Relaxed point defects in Dy2Tm3Pd2Tl (I-42m)

Each is one defect in a periodic cell, named by the atoms that it adds and removes. Nearby atoms may have rearranged, and its site needn't be the most stable one. Unless it was free, the lattice is the bulk crystal's, which may come from another functional.

One interstitial H atom (Dy4HPd4Tl2Tm6), relaxed in r2SCAN with the lattice free:
17
Lattice="-7.7475 0 0 0 -7.7475 0 3.8737 3.8737 6.6776" pbc="T T T"
Tl 0.001 -3.882 0.006
Tl -3.872 -0.009 0.006
H 0.001 -0.009 0.006
Dy -6.507 -6.517 1.441
Dy -1.238 -1.248 1.441
Tm -2.672 -5.083 1.506
Tm -5.073 -2.682 1.506
Tm 0.001 -3.882 3.345
Pd 1.045 -1.052 3.335
Tm -3.872 -0.009 3.345
Pd -1.042 1.035 3.335
Pd -4.916 -4.926 3.355
Pd -2.829 -2.839 3.355
Dy 2.636 -2.643 5.248
Tm -1.199 -1.209 5.183
Tm 1.202 1.192 5.183
Dy -2.633 2.626 5.248
